Relaxed structures: Fm-3m Ag(110) on R-3c Ni3C(01-12)

6 cells of Ag(110) on 3 of Ni3C(01-12), with [1-1-2] along [01-1-1]; the film is strained by +0.1% and −3.5% in the plane and +2.0% along its normal. The learned potential PET-MAD placed the film on the substrate, for up to three pairs of terminations. DFT then relaxed up to 6 Å on each side of the interface, with the rest of the substrate held and the rest of the film rigid, and the same atoms of each slab alone.

The interface (Ag48C24Ni72), relaxed in r2SCAN+rVV10:
144
Lattice="0 5.0039 0 -13.644 0 0 0 0 38.4" pbc="T T F"
Ni -9.815 0.146 7.338
Ni -5.267 0.146 7.338
Ni -0.719 0.146 7.338
Ni -10.649 2.644 7.338
Ni -6.101 2.644 7.338
Ni -1.553 2.644 7.338
C -13.607 1.788 7.64
C -9.059 1.788 7.64
C -4.511 1.788 7.64
C -11.403 4.29 7.643
C -6.855 4.29 7.643
C -2.307 4.29 7.643
Ni -12.12 0.881 8.212
Ni -7.572 0.881 8.212
Ni -3.024 0.881 8.212
Ni -12.892 3.384 8.212
Ni -8.344 3.384 8.212
Ni -3.796 3.384 8.212
Ni -9.852 1.56 9.387
Ni -5.304 1.56 9.387
Ni -0.756 1.56 9.387
Ni -10.611 4.061 9.387
Ni -6.063 4.061 9.387
Ni -1.515 4.061 9.387
Ni -12.104 2.212 10.454
Ni -7.556 2.212 10.454
Ni -3.008 2.212 10.454
Ni -12.908 4.713 10.453
Ni -8.36 4.713 10.453
Ni -3.812 4.713 10.453
C -13.636 1.322 11.046
C -9.088 1.322 11.046
C -4.54 1.322 11.046
C -11.376 3.824 11.046
C -6.828 3.824 11.046
C -2.28 3.824 11.046
Ni -10.623 0.426 11.632
Ni -6.075 0.426 11.632
Ni -1.527 0.426 11.632
Ni -9.841 2.928 11.632
Ni -5.293 2.928 11.632
Ni -0.745 2.928 11.632
Ni -12.851 1.088 12.712
Ni -8.303 1.088 12.712
Ni -3.755 1.088 12.712
Ni -12.163 3.59 12.712
Ni -7.615 3.59 12.712
Ni -3.067 3.59 12.712
Ni -10.629 1.761 13.804
Ni -6.082 1.761 13.804
Ni -1.534 1.761 13.804
Ni -9.836 4.263 13.804
Ni -5.288 4.263 13.804
Ni -0.741 4.263 13.804
C -9.09 0.871 14.377
C -4.55 0.868 14.395
C -0.013 0.87 14.396
C -11.374 3.373 14.371
C -6.818 3.369 14.389
C -2.271 3.372 14.389
Ni -12.909 2.48 14.956
Ni -8.359 2.484 14.963
Ni -3.801 2.475 14.974
Ni -12.123 4.979 14.953
Ni -7.55 4.984 14.956
Ni -3.006 4.984 14.965
Ni -9.884 0.611 16.021
Ni -10.598 3.174 16.031
Ni -5.307 0.644 16.085
Ni -0.767 0.645 16.089
Ni -1.479 3.149 16.061
Ni -6.012 3.162 16.058
Ni -12.142 1.317 17.1
Ni -7.562 1.33 17.09
Ni -12.918 3.812 17.143
Ni -3.756 3.837 17.126
Ni -2.999 1.288 17.165
Ni -8.318 3.787 17.162
C -9.076 0.378 17.705
C -11.4 2.931 17.712
C -2.25 2.905 17.746
C -13.61 0.395 17.819
C -4.532 0.38 17.811
C -6.761 2.902 17.756
Ni -9.832 2.023 18.068
Ni -5.111 2.071 18.228
Ni -0.704 2.014 18.299
Ni -10.682 4.572 18.254
Ni -6.192 4.588 18.29
Ni -1.547 4.557 18.306
Ni -12.769 0.228 19.436
Ni -8.445 0.491 19.386
Ni -7.131 2.359 19.436
Ni -12.003 2.541 19.366
Ni -2.929 2.763 19.404
Ni -4.096 4.939 19.516
Ag -9.39 3.304 20.15
Ag -0.565 3.321 20.526
Ag -2.002 0.69 20.773
Ag -4.89 2.316 20.876
Ag -6.782 4.384 20.932
Ag -10.449 1.004 21.096
Ag -11.803 3.751 21.638
Ag -13.227 1.17 22.026
Ag -7.222 1.73 22.177
Ag -2.532 3.088 22.277
Ag -4.519 4.96 22.278
Ag -9.302 3.418 22.717
Ag -0.137 3.866 23.64
Ag -2.257 0.682 23.705
Ag -4.722 2.361 23.776
Ag -6.869 4.164 23.782
Ag -9.217 0.806 23.87
Ag -11.504 2.249 23.902
Ag -0.111 1.461 25.246
Ag -2.369 3.171 25.224
Ag -11.505 4.782 25.199
Ag -4.598 4.874 25.236
Ag -6.908 1.557 25.26
Ag -9.174 3.222 25.385
Ag -9.186 0.677 26.726
Ag -2.364 0.677 26.726
Ag -11.46 2.345 26.726
Ag -4.638 2.345 26.726
Ag -6.912 4.013 26.726
Ag -0.09 4.013 26.726
Ag -6.912 1.509 28.183
Ag -0.09 1.509 28.183
Ag -9.187 3.177 28.183
Ag -2.365 3.177 28.183
Ag -11.46 4.845 28.183
Ag -4.638 4.845 28.183
Ag -9.186 0.674 29.694
Ag -2.364 0.674 29.694
Ag -11.46 2.342 29.694
Ag -4.638 2.342 29.694
Ag -6.912 4.01 29.694
Ag -0.09 4.01 29.694
Ag -6.915 1.507 31.065
Ag -0.092 1.507 31.065
Ag -9.188 3.175 31.065
Ag -2.366 3.175 31.065
Ag -11.462 4.843 31.065
Ag -4.641 4.843 31.065

The strained slab of Fm-3m Ag(110) alone (Ag48), relaxed in r2SCAN+rVV10:
48
Lattice="0 5.0039 0 -13.644 0 0 0 0 24" pbc="T T F"
Ag -9.191 0.682 6.925
Ag -2.368 0.684 6.919
Ag -11.463 2.357 6.925
Ag -4.644 2.354 6.918
Ag -6.918 4.019 6.919
Ag -0.093 4.026 6.923
Ag -6.914 1.518 8.295
Ag -0.093 1.522 8.295
Ag -9.187 3.186 8.304
Ag -2.368 3.186 8.291
Ag -11.462 4.856 8.3
Ag -4.642 4.856 8.292
Ag -9.188 0.686 9.813
Ag -2.366 0.683 9.808
Ag -11.463 2.353 9.814
Ag -4.64 2.354 9.809
Ag -6.911 4.02 9.814
Ag -0.095 4.019 9.812
Ag -6.914 1.52 11.265
Ag -0.095 1.519 11.265
Ag -9.189 3.189 11.267
Ag -2.368 3.186 11.266
Ag -11.465 4.854 11.266
Ag -4.639 4.857 11.265
Ag -9.188 0.685 12.743
Ag -2.366 0.685 12.743
Ag -11.463 2.353 12.743
Ag -4.641 2.353 12.743
Ag -6.915 4.021 12.743
Ag -0.092 4.021 12.743
Ag -6.915 1.517 14.199
Ag -0.093 1.517 14.199
Ag -9.189 3.185 14.199
Ag -2.367 3.185 14.199
Ag -11.463 4.853 14.199
Ag -4.641 4.853 14.199
Ag -9.189 0.681 15.71
Ag -2.367 0.681 15.71
Ag -11.463 2.349 15.71
Ag -4.641 2.349 15.71
Ag -6.915 4.017 15.71
Ag -0.093 4.017 15.71
Ag -6.917 1.514 17.082
Ag -0.095 1.514 17.082
Ag -9.191 3.182 17.082
Ag -2.369 3.182 17.082
Ag -11.465 4.85 17.082
Ag -4.643 4.85 17.082

The interface (Ag48C24Ni72), relaxed in r2SCAN+rVV10:
144
Lattice="0 5.0039 0 -13.644 0 0 0 0 38.4" pbc="T T F"
Ni -10.025 1.508 7.141
Ni -5.477 1.508 7.141
Ni -0.929 1.508 7.141
Ni -10.442 4.01 7.14
Ni -5.894 4.01 7.14
Ni -1.346 4.01 7.14
Ni -12.122 2.223 8.126
Ni -7.574 2.223 8.126
Ni -3.026 2.223 8.126
Ni -12.89 4.725 8.123
Ni -8.342 4.725 8.123
Ni -3.794 4.725 8.123
C -9.113 1.326 8.651
C -4.564 1.326 8.651
C -0.017 1.326 8.651
C -11.352 3.828 8.651
C -6.804 3.828 8.651
C -2.256 3.828 8.651
Ni -10.634 0.421 9.326
Ni -6.086 0.421 9.326
Ni -1.538 0.421 9.326
Ni -9.831 2.924 9.326
Ni -5.283 2.924 9.326
Ni -0.736 2.924 9.326
Ni -12.869 1.103 10.364
Ni -8.321 1.103 10.364
Ni -3.773 1.103 10.364
Ni -12.145 3.605 10.365
Ni -7.597 3.605 10.365
Ni -3.049 3.605 10.365
Ni -10.638 1.758 11.472
Ni -6.09 1.758 11.472
Ni -1.542 1.758 11.472
Ni -9.828 4.26 11.472
Ni -5.28 4.26 11.472
Ni -0.732 4.26 11.472
C -9.096 0.87 12.032
C -4.548 0.87 12.032
C 0 0.87 12.032
C -11.37 3.372 12.032
C -6.822 3.372 12.032
C -2.274 3.372 12.032
Ni -12.903 2.482 12.617
Ni -8.355 2.482 12.617
Ni -3.808 2.482 12.617
Ni -12.111 4.983 12.617
Ni -7.562 4.983 12.617
Ni -3.014 4.983 12.617
Ni -9.889 0.653 13.708
Ni -5.341 0.653 13.708
Ni -0.793 0.653 13.708
Ni -10.577 3.155 13.708
Ni -6.029 3.155 13.708
Ni -1.481 3.155 13.708
Ni -12.127 1.338 14.792
Ni -7.577 1.315 14.771
Ni -3.008 1.332 14.79
Ni -12.897 3.841 14.795
Ni -8.357 3.821 14.775
Ni -3.783 3.827 14.787
C -9.112 0.424 15.369
C -4.536 0.424 15.369
C -0.011 0.445 15.384
C -11.372 2.938 15.386
C -6.821 2.918 15.355
C -2.253 2.942 15.386
Ni -5.276 2.03 15.949
Ni -6.078 4.53 15.935
Ni -9.846 2.032 15.975
Ni -0.753 2.04 16.017
Ni -10.637 4.541 15.993
Ni -1.51 4.539 16.009
Ni -8.319 0.166 17.011
Ni -3.739 0.168 17.025
Ni -12.16 2.69 17.05
Ni -7.586 2.659 17.003
Ni -12.883 0.247 17.055
Ni -3.029 2.733 17.055
Ni -6.086 0.803 18.131
Ni -5.295 3.364 18.107
Ni -10.585 0.873 18.218
Ni -9.818 3.341 18.202
Ni -1.547 0.908 18.306
Ni -0.789 3.405 18.305
C -6.747 2.409 18.709
C -9.085 4.938 18.732
C -4.569 4.94 18.71
C -13.642 0.023 18.769
C -11.339 2.478 18.754
C -2.324 2.515 18.8
Ni -3.937 1.606 19.027
Ni -8.3 1.547 19.131
Ni -7.527 4.018 19.084
Ni -12.05 4.15 19.066
Ni -12.869 1.626 19.29
Ni -3.073 4.097 19.385
Ag -10.124 1.73 20.931
Ag -5.397 3.433 20.856
Ag -0.885 4.962 20.915
Ag -7.697 0.191 21.275
Ag -2.984 1.794 21.26
Ag -12.315 3.304 21.36
Ag -7.705 2.664 22.411
Ag -3.152 4.278 22.43
Ag -12.306 0.824 22.504
Ag -5.377 0.98 22.481
Ag -9.988 4.261 22.523
Ag -0.869 2.566 22.686
Ag -9.972 1.76 23.905
Ag -5.433 3.458 23.905
Ag -7.684 0.129 24.029
Ag -0.909 0.066 23.99
Ag -3.17 1.76 24.057
Ag -12.232 3.412 24.105
Ag -7.699 2.609 25.438
Ag -12.239 0.921 25.467
Ag -5.435 0.941 25.466
Ag -0.886 2.587 25.52
Ag -9.953 4.269 25.466
Ag -3.179 4.259 25.459
Ag -7.703 0.096 26.922
Ag -0.881 0.096 26.922
Ag -9.977 1.764 26.922
Ag -3.155 1.764 26.922
Ag -12.251 3.431 26.922
Ag -5.429 3.431 26.922
Ag -12.251 0.928 28.378
Ag -5.429 0.928 28.378
Ag -7.703 2.596 28.378
Ag -0.881 2.596 28.378
Ag -9.977 4.264 28.378
Ag -3.155 4.264 28.378
Ag -7.703 0.092 29.889
Ag -0.881 0.092 29.889
Ag -9.977 1.76 29.889
Ag -3.155 1.76 29.889
Ag -12.251 3.428 29.889
Ag -5.429 3.428 29.889
Ag -12.253 0.925 31.261
Ag -5.431 0.925 31.261
Ag -7.705 2.593 31.261
Ag -0.883 2.593 31.261
Ag -9.979 4.261 31.261
Ag -3.157 4.261 31.261
